Relaxed structures: P63/mmc Hf(0001) on I-4 BAsO4(100)

11 cells of Hf(0001) on 3 of BAsO4(100), with [5-4-10] along [011]; the film is strained by −1.8% and −4.2% in the plane and +1.1% along its normal. The learned potential PET-MAD placed the film on the substrate, for up to three pairs of terminations. DFT then relaxed up to 6 Å on each side of the interface, with the rest of the substrate held and the rest of the film rigid, and the same atoms of each slab alone.

The interface (As27B27Hf55O108), relaxed in r2SCAN+rVV10:
217
Lattice="4.4472 6.8046 0 -8.8945 6.8046 0 0 0 44.8" pbc="T T F"
O -1.49 4.058 6.524
O -5.938 10.863 6.524
O -1.49 10.863 6.524
O -3.524 5.933 7.215
O 0.923 5.933 7.215
O -3.524 12.737 7.215
As -2.167 4.945 7.662
As 2.28 4.945 7.662
As -2.167 11.75 7.662
B -4.31 6.535 8.159
B 0.138 6.535 8.159
B -4.31 13.34 8.159
O -5.6 6.198 8.407
O -1.153 6.198 8.407
O 3.295 6.198 8.407
O -8.195 7.59 8.867
O -3.748 7.59 8.867
O 0.7 7.59 8.867
O -2.9 4.258 9.062
O 1.547 4.258 9.062
O -2.9 11.063 9.062
O -1.248 2.603 9.344
O -5.695 9.407 9.344
O -1.248 9.407 9.344
B -2.234 3.441 10.046
B 2.213 3.441 10.046
B -2.234 10.245 10.046
As -0.03 1.728 10.095
As -4.477 8.532 10.095
As -0.03 8.532 10.095
O -3.239 2.638 10.778
O 1.208 2.638 10.778
O -3.239 9.442 10.778
O -1.5 4.206 11.071
O -5.947 11.011 11.071
O -1.5 11.011 11.071
O -0.732 0.8 11.312
O -5.18 7.605 11.312
O -0.732 7.605 11.312
O -3.455 6.006 11.578
O 0.993 6.006 11.578
O -3.455 12.811 11.578
B 0 0 12.305
As -6.671 5.103 12.305
As -2.224 5.103 12.305
As 2.224 5.103 12.305
B -4.447 6.805 12.305
B 0 6.805 12.305
O -5.439 6.006 13.038
O -0.992 6.006 13.038
O 3.455 6.006 13.038
O -8.161 7.603 13.297
O -3.714 7.603 13.297
O 0.734 7.603 13.297
O -2.957 4.2 13.536
O 1.49 4.201 13.536
O -2.957 11.005 13.536
O -1.232 2.604 13.795
O -5.679 9.409 13.795
O -1.232 9.409 13.795
As 0 1.701 14.528
B -2.224 3.402 14.528
B 2.224 3.402 14.528
As -4.447 8.506 14.528
As 0 8.506 14.528
B -2.224 10.207 14.528
O -3.216 2.604 15.262
O 1.232 2.604 15.262
O -3.216 9.409 15.262
O -1.49 4.2 15.52
O -5.937 11.005 15.52
O -1.49 11.005 15.52
O -0.734 0.798 15.76
O -5.181 7.603 15.76
O -0.734 7.603 15.76
O -3.455 6.006 16.018
O 0.992 6.006 16.018
O -3.455 12.811 16.018
B 0 0 16.752
As -6.671 5.103 16.752
As -2.224 5.103 16.752
As 2.224 5.103 16.752
B -4.447 6.805 16.752
B 0 6.805 16.752
O -5.439 6.006 17.485
O -0.992 6.006 17.485
O 3.455 6.006 17.485
O -8.161 7.603 17.744
O -3.714 7.603 17.744
O 0.734 7.603 17.744
O -2.957 4.2 17.983
O 1.49 4.201 17.983
O -2.957 11.005 17.983
O -1.232 2.604 18.242
O -5.679 9.409 18.242
O -1.232 9.409 18.242
As 0 1.701 18.975
B -2.224 3.402 18.975
B 2.224 3.402 18.975
As -4.447 8.506 18.975
As 0 8.506 18.975
B -2.224 10.207 18.975
O -3.216 2.604 19.709
O 1.232 2.604 19.709
O -3.216 9.409 19.709
O -1.49 4.2 19.968
O -5.937 11.005 19.968
O -1.49 11.005 19.968
O -0.734 0.798 20.207
O -5.181 7.603 20.207
O -0.734 7.603 20.207
O -3.455 6.006 20.465
O 0.992 6.006 20.465
O -3.455 12.811 20.465
As -6.666 5.105 21.186
As -2.244 5.061 21.199
As 2.23 5.119 21.202
B -8.887 6.804 21.193
B -4.46 6.821 21.208
B -0.032 6.772 21.182
O -5.438 6.003 21.925
O -1.027 5.978 21.914
O 3.463 6.03 21.92
O -8.089 7.574 22.176
O 0.672 7.57 22.168
O -3.772 7.671 22.216
O -2.913 10.903 22.336
O -2.879 4.01 22.361
O 1.516 4.29 22.477
O -0.95 2.694 22.782
O -5.447 9.82 22.828
O -0.969 9.702 22.986
As 0.262 1.737 23.43
As 0.075 8.481 23.437
As -4.355 8.708 23.421
B -2.066 3.322 23.452
B 2.308 3.678 23.59
B -2.216 10.439 23.551
O -2.93 2.246 24.073
O 1.497 2.582 24.137
O -3.031 9.408 24.188
O -1.963 11.559 24.365
O -1.814 4.225 24.517
O 2.687 4.544 24.631
O -0.646 7.433 24.59
O -0.233 0.754 24.744
O -5.025 7.919 24.803
O -3.257 6.329 24.866
As -3.506 4.573 25.005
B -4.112 7.144 25.516
B -0.349 7.275 25.928
B 0.326 0.722 26.005
As 1.464 4.769 26.021
As -6.149 4.754 26.153
O -7.46 8.12 26.545
O 0.608 8.003 26.609
O -1.171 6.476 26.735
O -3.304 4.309 26.848
O 4.101 6.7 26.916
O -3.954 7.338 26.879
O -0.873 2.715 27.08
O -4.394 10.236 27.12
Hf 0.998 2.995 27.985
Hf -5.499 11.717 27.961
Hf -1.673 4.334 28.057
Hf 0.613 6.264 28.138
Hf 0.182 9.425 28.12
Hf -4.587 5.617 28.163
Hf -5.048 8.675 28.223
Hf -2.69 10.505 28.243
Hf -1.447 1.232 28.313
Hf -7.469 6.735 28.268
Hf -2.229 7.51 28.269
Hf -2.489 2.774 30.637
Hf -0.017 4.534 30.625
Hf -2.824 5.762 30.607
Hf -0.396 7.68 30.625
Hf -6.121 10.125 30.619
Hf 0.383 1.473 30.674
Hf 2.387 6.355 30.665
Hf -5.69 6.984 30.684
Hf -3.303 8.867 30.741
Hf -0.874 10.759 30.694
Hf -3.745 11.959 30.695
Hf -1.424 1.274 33.275
Hf 1.002 3.13 33.275
Hf -1.828 4.367 33.275
Hf -4.658 5.604 33.275
Hf 0.598 6.222 33.275
Hf -7.488 6.841 33.275
Hf -2.233 7.46 33.275
Hf -5.063 8.697 33.275
Hf 0.193 9.315 33.275
Hf -2.637 10.553 33.275
Hf -5.467 11.79 33.275
Hf 0.367 1.449 35.859
Hf -2.463 2.686 35.859
Hf -0.037 4.542 35.859
Hf -2.867 5.779 35.859
Hf 2.389 6.398 35.859
Hf -5.697 7.016 35.859
Hf -0.441 7.635 35.859
Hf -3.271 8.872 35.859
Hf -6.101 10.109 35.859
Hf -0.846 10.728 35.859
Hf -3.676 11.965 35.859
Hf -1.428 1.249 38.319
Hf 0.997 3.105 38.319
Hf -1.833 4.342 38.319
Hf -4.663 5.579 38.319
Hf 0.593 6.198 38.319
Hf -7.493 6.816 38.319
Hf -2.237 7.435 38.319
Hf -5.067 8.672 38.319
Hf 0.189 9.291 38.319
Hf -2.641 10.528 38.319
Hf -5.471 11.765 38.319

The strained slab of P63/mmc Hf(0001) alone (Hf55), relaxed in r2SCAN+rVV10:
55
Lattice="4.4472 6.8046 0 -8.8945 6.8046 0 0 0 24" pbc="T T F"
Hf -1.401 1.183 6.972
Hf 1.025 3.039 6.97
Hf -1.805 4.276 6.972
Hf -4.635 5.513 6.971
Hf 0.621 6.132 6.972
Hf -7.465 6.751 6.971
Hf -2.209 7.37 6.971
Hf -5.039 8.606 6.972
Hf 0.216 9.225 6.97
Hf -2.614 10.462 6.972
Hf -5.444 11.7 6.97
Hf 0.381 1.393 9.38
Hf -2.45 2.63 9.38
Hf -0.024 4.485 9.38
Hf -2.854 5.723 9.38
Hf 2.402 6.341 9.38
Hf -5.684 6.959 9.38
Hf -0.428 7.579 9.38
Hf -3.258 8.815 9.381
Hf -6.088 10.053 9.38
Hf -0.832 10.671 9.38
Hf -3.663 11.909 9.38
Hf -1.429 1.214 12.002
Hf 0.996 3.07 12.002
Hf -1.834 4.307 12.002
Hf -4.664 5.544 12.002
Hf 0.592 6.163 12.002
Hf -7.494 6.782 12.002
Hf -2.238 7.4 12.002
Hf -5.068 8.637 12.002
Hf 0.188 9.256 12.002
Hf -2.642 10.493 12.002
Hf -5.472 11.73 12.002
Hf 0.362 1.389 14.586
Hf -2.468 2.627 14.586
Hf -0.042 4.482 14.586
Hf -2.872 5.72 14.586
Hf 2.383 6.338 14.586
Hf -5.702 6.957 14.586
Hf -0.447 7.575 14.586
Hf -3.277 8.813 14.586
Hf -6.107 10.05 14.586
Hf -0.851 10.668 14.586
Hf -3.681 11.905 14.586
Hf -1.434 1.19 17.047
Hf 0.992 3.045 17.047
Hf -1.838 4.282 17.047
Hf -4.668 5.52 17.047
Hf 0.588 6.138 17.047
Hf -7.498 6.757 17.047
Hf -2.243 7.376 17.047
Hf -5.073 8.613 17.047
Hf 0.183 9.231 17.047
Hf -2.647 10.469 17.047
Hf -5.477 11.706 17.047
